Relaxed structures from a DFT study of SiBrCl2 adsorbed on Si-terminated C49-TiSi2(021) (axes a < c < b)

They can include metastable forms and reference structures, such as a clean host or a free molecule. Learned potentials proposed many of the starting structures, and made any amorphous part.

A slab (BrCl2Si61Ti30), relaxed in rev-vdW-DF2 with the first 50 atoms held:
94
Lattice="11.7086 0 0 -1.6479 11.592 0 0 0 25" pbc="T T F"
Si 1.822 2.099 6
Si 10.859 4.418 6
Si 8.188 6.736 6
Si 5.517 9.055 6
Si 2.845 11.373 6
Si 8.806 2.053 6.371
Si 6.135 4.371 6.371
Si 3.464 6.689 6.371
Si 0.793 9.008 6.371
Si 9.83 11.326 6.371
Ti 7.108 0.096 7.026
Ti 4.437 2.414 7.026
Ti 1.766 4.732 7.026
Ti -0.906 7.051 7.026
Ti 8.132 9.369 7.026
Ti 11.299 2.226 7.299
Ti 8.627 4.544 7.299
Ti 5.956 6.863 7.299
Ti 3.285 9.181 7.299
Ti 0.614 11.499 7.299
Si 9.6 0.269 7.954
Si 6.929 2.587 7.954
Si 4.258 4.906 7.954
Si 1.586 7.224 7.954
Si -1.085 9.543 7.954
Si 4.876 0.222 8.325
Si 2.205 2.541 8.325
Si -0.466 4.859 8.325
Si 8.571 7.177 8.325
Si 5.9 9.496 8.325
Si 0.732 0.844 9.162
Si 9.77 3.162 9.162
Si 7.098 5.481 9.162
Si 4.427 7.799 9.162
Si 1.756 10.117 9.162
Si 7.717 0.797 9.533
Si 5.045 3.115 9.533
Si 2.374 5.434 9.533
Si -0.297 7.752 9.533
Si 8.74 10.07 9.533
Ti 3.347 1.158 10.188
Ti 0.676 3.477 10.188
Ti 9.713 5.795 10.188
Ti 7.042 8.114 10.188
Ti 4.371 10.432 10.188
Ti 10.209 0.97 10.46
Ti 7.538 3.289 10.46
Ti 4.866 5.607 10.46
Ti 2.195 7.926 10.46
Ti -0.476 10.244 10.46
Si 5.845 1.342 11.132
Si 3.171 3.656 11.131
Si 0.502 5.973 11.131
Si 9.543 8.293 11.132
Si 6.87 10.614 11.158
Si 1.146 1.323 11.512
Si 10.186 3.639 11.512
Si 7.513 5.952 11.506
Si 4.81 8.24 11.483
Si 2.164 10.594 11.507
Si 8.712 1.947 12.318
Si 6.041 4.252 12.32
Si 3.357 6.566 12.326
Si 0.688 8.898 12.32
Si 9.738 11.218 12.319
Si 3.919 1.833 12.797
Si 1.254 4.143 12.803
Si 10.301 6.456 12.798
Si 7.648 8.768 12.855
Si 4.932 11.124 12.86
Ti 11.254 2.174 13.34
Ti 8.578 4.494 13.328
Ti 5.906 6.777 13.307
Ti 3.207 9.12 13.307
Ti 0.571 11.443 13.33
Ti 6.458 2.046 13.619
Ti 3.788 4.366 13.612
Ti 1.119 6.683 13.612
Ti 10.153 9 13.619
Ti 7.507 11.349 13.614
Si 5.712 9.274 14.234
Si 4.746 0.155 14.367
Si 2.119 2.453 14.364
Si -0.541 4.761 14.364
Si 8.521 7.039 14.364
Si 8.884 2.176 14.627
Si 6.213 4.468 14.636
Si 3.556 6.795 14.64
Si 0.876 9.098 14.636
Si 9.939 11.42 14.629
Si 5.938 9.52 16.553
Cl 7.206 11.076 17.095
Cl 6.694 7.812 17.44
Br 3.963 9.905 17.534

A slab (BrCl2Si61Ti30), relaxed in rev-vdW-DF2 with the first 50 atoms held:
94
Lattice="11.7086 0 0 -1.6479 11.592 0 0 0 25" pbc="T T F"
Si 1.822 2.099 6
Si 10.859 4.418 6
Si 8.188 6.736 6
Si 5.517 9.055 6
Si 2.845 11.373 6
Si 8.806 2.053 6.371
Si 6.135 4.371 6.371
Si 3.464 6.689 6.371
Si 0.793 9.008 6.371
Si 9.83 11.326 6.371
Ti 7.108 0.096 7.026
Ti 4.437 2.414 7.026
Ti 1.766 4.732 7.026
Ti -0.906 7.051 7.026
Ti 8.132 9.369 7.026
Ti 11.299 2.226 7.299
Ti 8.627 4.544 7.299
Ti 5.956 6.863 7.299
Ti 3.285 9.181 7.299
Ti 0.614 11.499 7.299
Si 9.6 0.269 7.954
Si 6.929 2.587 7.954
Si 4.258 4.906 7.954
Si 1.586 7.224 7.954
Si -1.085 9.543 7.954
Si 4.876 0.222 8.325
Si 2.205 2.541 8.325
Si -0.466 4.859 8.325
Si 8.571 7.177 8.325
Si 5.9 9.496 8.325
Si 0.732 0.844 9.162
Si 9.77 3.162 9.162
Si 7.098 5.481 9.162
Si 4.427 7.799 9.162
Si 1.756 10.117 9.162
Si 7.717 0.797 9.533
Si 5.045 3.115 9.533
Si 2.374 5.434 9.533
Si -0.297 7.752 9.533
Si 8.74 10.07 9.533
Ti 3.347 1.158 10.188
Ti 0.676 3.477 10.188
Ti 9.713 5.795 10.188
Ti 7.042 8.114 10.188
Ti 4.371 10.432 10.188
Ti 10.209 0.97 10.46
Ti 7.538 3.289 10.46
Ti 4.866 5.607 10.46
Ti 2.195 7.926 10.46
Ti -0.476 10.244 10.46
Si 5.844 1.336 11.131
Si 3.177 3.657 11.132
Si 9.539 8.297 11.132
Si 6.866 10.611 11.131
Si 0.504 5.977 11.158
Si 1.147 1.315 11.506
Si 10.153 3.604 11.483
Si 7.507 5.958 11.506
Si 4.84 8.278 11.512
Si 2.173 10.594 11.512
Si 8.699 1.929 12.326
Si 6.03 4.261 12.32
Si 3.372 6.581 12.319
Si 0.698 8.902 12.318
Si 9.736 11.207 12.32
Si 3.935 1.819 12.798
Si 7.613 8.789 12.798
Si 4.949 11.098 12.803
Si 1.282 4.131 12.856
Si 10.275 6.487 12.861
Ti 11.248 2.14 13.307
Ti 8.55 4.483 13.307
Ti 5.913 6.806 13.33
Ti 3.24 9.129 13.34
Ti 0.564 11.45 13.328
Ti 6.462 2.046 13.612
Ti 3.787 4.363 13.619
Ti 1.141 6.712 13.616
Ti 10.153 9.001 13.619
Ti 7.482 11.322 13.612
Si -0.656 4.636 14.234
Si 4.802 0.124 14.364
Si 2.156 2.402 14.365
Si 8.44 7.111 14.368
Si 5.814 9.408 14.364
Si 8.899 2.159 14.64
Si 6.219 4.461 14.636
Si 3.574 6.783 14.629
Si 0.87 9.133 14.627
Si 9.907 11.423 14.636
Si -0.427 4.883 16.552
Cl 0.85 6.437 17.081
Cl 0.326 3.176 17.443
Br 9.313 5.282 17.539

A slab (BrCl2Si61Ti30), relaxed in rev-vdW-DF2 with the first 50 atoms held:
94
Lattice="11.7086 0 0 -1.6479 11.592 0 0 0 25" pbc="T T F"
Si 1.822 2.099 6
Si 10.859 4.418 6
Si 8.188 6.736 6
Si 5.517 9.055 6
Si 2.845 11.373 6
Si 8.806 2.053 6.371
Si 6.135 4.371 6.371
Si 3.464 6.689 6.371
Si 0.793 9.008 6.371
Si 9.83 11.326 6.371
Ti 7.108 0.096 7.026
Ti 4.437 2.414 7.026
Ti 1.766 4.732 7.026
Ti -0.906 7.051 7.026
Ti 8.132 9.369 7.026
Ti 11.299 2.226 7.299
Ti 8.627 4.544 7.299
Ti 5.956 6.863 7.299
Ti 3.285 9.181 7.299
Ti 0.614 11.499 7.299
Si 9.6 0.269 7.954
Si 6.929 2.587 7.954
Si 4.258 4.906 7.954
Si 1.586 7.224 7.954
Si -1.085 9.543 7.954
Si 4.876 0.222 8.325
Si 2.205 2.541 8.325
Si -0.466 4.859 8.325
Si 8.571 7.177 8.325
Si 5.9 9.496 8.325
Si 0.732 0.844 9.162
Si 9.77 3.162 9.162
Si 7.098 5.481 9.162
Si 4.427 7.799 9.162
Si 1.756 10.117 9.162
Si 7.717 0.797 9.533
Si 5.045 3.115 9.533
Si 2.374 5.434 9.533
Si -0.297 7.752 9.533
Si 8.74 10.07 9.533
Ti 3.347 1.158 10.188
Ti 0.676 3.477 10.188
Ti 9.713 5.795 10.188
Ti 7.042 8.114 10.188
Ti 4.371 10.432 10.188
Ti 10.209 0.97 10.46
Ti 7.538 3.289 10.46
Ti 4.866 5.607 10.46
Ti 2.195 7.926 10.46
Ti -0.476 10.244 10.46
Si 3.173 3.66 11.132
Si 0.5 5.974 11.131
Si 9.539 8.291 11.131
Si 6.872 10.612 11.132
Si 5.847 1.341 11.162
Si 1.141 1.321 11.505
Si 10.182 3.641 11.511
Si 7.514 5.956 11.511
Si 4.842 8.271 11.505
Si 2.138 10.558 11.482
Si 8.713 1.943 12.318
Si 6.04 4.263 12.318
Si 3.369 6.57 12.319
Si 0.685 8.884 12.325
Si 9.725 11.216 12.319
Si 1.247 4.151 12.799
Si 10.291 6.461 12.802
Si 7.629 8.774 12.799
Si 3.909 1.851 12.861
Si 4.978 11.086 12.861
Ti 11.257 2.169 13.327
Ti 8.582 4.492 13.341
Ti 5.905 6.813 13.327
Ti 3.235 9.094 13.305
Ti 0.535 11.438 13.305
Ti 6.485 2.076 13.63
Ti 3.787 4.365 13.619
Ti 1.116 6.685 13.611
Ti 10.156 9.001 13.611
Ti 7.484 11.319 13.619
Si 3.034 11.59 14.231
Si 2.076 2.473 14.369
Si -0.554 4.773 14.364
Si 8.498 7.079 14.364
Si 5.851 9.358 14.369
Si 8.925 2.147 14.626
Si 6.212 4.501 14.626
Si 3.541 6.787 14.635
Si 0.885 9.114 14.638
Si 9.915 11.416 14.635
Si 4.859 0.202 16.554
Br 6.279 1.837 17.169
Cl 3.039 0.625 17.439
Cl 3.884 10.052 17.439

A slab (BrCl2Si61Ti30), relaxed in rev-vdW-DF2 with the first 50 atoms held:
94
Lattice="11.7086 0 0 -1.6479 11.592 0 0 0 25" pbc="T T F"
Si 1.822 2.099 6
Si 10.859 4.418 6
Si 8.188 6.736 6
Si 5.517 9.055 6
Si 2.845 11.373 6
Si 8.806 2.053 6.371
Si 6.135 4.371 6.371
Si 3.464 6.689 6.371
Si 0.793 9.008 6.371
Si 9.83 11.326 6.371
Ti 7.108 0.096 7.026
Ti 4.437 2.414 7.026
Ti 1.766 4.732 7.026
Ti -0.906 7.051 7.026
Ti 8.132 9.369 7.026
Ti 11.299 2.226 7.299
Ti 8.627 4.544 7.299
Ti 5.956 6.863 7.299
Ti 3.285 9.181 7.299
Ti 0.614 11.499 7.299
Si 9.6 0.269 7.954
Si 6.929 2.587 7.954
Si 4.258 4.906 7.954
Si 1.586 7.224 7.954
Si -1.085 9.543 7.954
Si 4.876 0.222 8.325
Si 2.205 2.541 8.325
Si -0.466 4.859 8.325
Si 8.571 7.177 8.325
Si 5.9 9.496 8.325
Si 0.732 0.844 9.162
Si 9.77 3.162 9.162
Si 7.098 5.481 9.162
Si 4.427 7.799 9.162
Si 1.756 10.117 9.162
Si 7.717 0.797 9.533
Si 5.045 3.115 9.533
Si 2.374 5.434 9.533
Si -0.297 7.752 9.533
Si 8.74 10.07 9.533
Ti 3.347 1.158 10.188
Ti 0.676 3.477 10.188
Ti 9.713 5.795 10.188
Ti 7.042 8.114 10.188
Ti 4.371 10.432 10.188
Ti 10.209 0.97 10.46
Ti 7.538 3.289 10.46
Ti 4.866 5.607 10.46
Ti 2.195 7.926 10.46
Ti -0.476 10.244 10.46
Si 5.841 1.335 11.133
Si 3.171 3.658 11.136
Si 0.501 5.979 11.127
Si 9.543 8.295 11.139
Si 6.869 10.608 11.132
Si 1.149 1.316 11.517
Si 10.164 3.615 11.499
Si 7.509 5.96 11.517
Si 4.844 8.277 11.516
Si 2.168 10.594 11.515
Si 8.703 1.933 12.327
Si 6.033 4.262 12.324
Si 3.376 6.58 12.321
Si 0.7 8.918 12.337
Si 9.736 11.209 12.319
Si 3.927 1.83 12.795
Si 1.25 4.154 12.838
Si 10.294 6.453 12.84
Si 7.613 8.786 12.807
Si 4.956 11.098 12.802
Ti 11.255 2.149 13.338
Ti 8.561 4.486 13.333
Ti 5.899 6.806 13.347
Ti 3.24 9.134 13.328
Ti 0.57 11.442 13.337
Ti 6.456 2.042 13.613
Ti 3.782 4.369 13.619
Ti 1.125 6.74 13.603
Ti 10.176 8.99 13.607
Ti 7.488 11.319 13.614
Si 4.784 0.123 14.334
Si -0.647 4.631 14.33
Si 2.133 2.419 14.351
Si 8.46 7.101 14.351
Si 5.816 9.404 14.363
Si 8.878 2.138 14.643
Si 6.213 4.454 14.639
Si 3.528 6.811 14.639
Si 9.918 11.393 14.639
Si 0.872 9.031 14.775
Si 0.47 6.042 15.975
Br 1.367 9.629 16.941
Cl 10.688 6.77 17.235
Cl 1.643 4.9 17.268

A slab (BrCl2Si61Ti30), relaxed in rev-vdW-DF2 with the first 50 atoms held:
94
Lattice="11.7086 0 0 -1.6479 11.592 0 0 0 25" pbc="T T F"
Si 1.822 2.099 6
Si 10.859 4.418 6
Si 8.188 6.736 6
Si 5.517 9.055 6
Si 2.845 11.373 6
Si 8.806 2.053 6.371
Si 6.135 4.371 6.371
Si 3.464 6.689 6.371
Si 0.793 9.008 6.371
Si 9.83 11.326 6.371
Ti 7.108 0.096 7.026
Ti 4.437 2.414 7.026
Ti 1.766 4.732 7.026
Ti -0.906 7.051 7.026
Ti 8.132 9.369 7.026
Ti 11.299 2.226 7.299
Ti 8.627 4.544 7.299
Ti 5.956 6.863 7.299
Ti 3.285 9.181 7.299
Ti 0.614 11.499 7.299
Si 9.6 0.269 7.954
Si 6.929 2.587 7.954
Si 4.258 4.906 7.954
Si 1.586 7.224 7.954
Si -1.085 9.543 7.954
Si 4.876 0.222 8.325
Si 2.205 2.541 8.325
Si -0.466 4.859 8.325
Si 8.571 7.177 8.325
Si 5.9 9.496 8.325
Si 0.732 0.844 9.162
Si 9.77 3.162 9.162
Si 7.098 5.481 9.162
Si 4.427 7.799 9.162
Si 1.756 10.117 9.162
Si 7.717 0.797 9.533
Si 5.045 3.115 9.533
Si 2.374 5.434 9.533
Si -0.297 7.752 9.533
Si 8.74 10.07 9.533
Ti 3.347 1.158 10.188
Ti 0.676 3.477 10.188
Ti 9.713 5.795 10.188
Ti 7.042 8.114 10.188
Ti 4.371 10.432 10.188
Ti 10.209 0.97 10.46
Ti 7.538 3.289 10.46
Ti 4.866 5.607 10.46
Ti 2.195 7.926 10.46
Ti -0.476 10.244 10.46
Si 5.844 1.336 11.131
Si 3.177 3.657 11.132
Si 9.539 8.297 11.132
Si 6.866 10.611 11.131
Si 0.504 5.977 11.158
Si 1.147 1.315 11.506
Si 10.153 3.603 11.483
Si 7.507 5.957 11.506
Si 4.84 8.279 11.512
Si 2.172 10.594 11.512
Si 8.699 1.929 12.326
Si 6.031 4.261 12.32
Si 3.372 6.581 12.318
Si 0.698 8.901 12.319
Si 9.736 11.207 12.32
Si 3.935 1.819 12.798
Si 7.613 8.789 12.797
Si 4.949 11.098 12.803
Si 1.281 4.13 12.861
Si 10.275 6.487 12.856
Ti 11.249 2.14 13.307
Ti 8.55 4.482 13.307
Ti 5.914 6.806 13.328
Ti 3.24 9.129 13.34
Ti 0.563 11.449 13.33
Ti 6.461 2.046 13.612
Ti 3.788 4.363 13.619
Ti 1.143 6.711 13.615
Ti 10.152 9 13.619
Ti 7.482 11.322 13.612
Si -0.66 4.641 14.234
Si 4.802 0.124 14.364
Si 2.157 2.402 14.368
Si 8.44 7.11 14.364
Si 5.813 9.409 14.364
Si 8.899 2.159 14.64
Si 6.221 4.461 14.636
Si 3.577 6.784 14.627
Si 0.87 9.129 14.629
Si 9.907 11.422 14.636
Si -0.448 4.902 16.553
Cl 0.921 6.375 17.084
Cl 9.469 5.419 17.443
Br 0.21 3.003 17.539
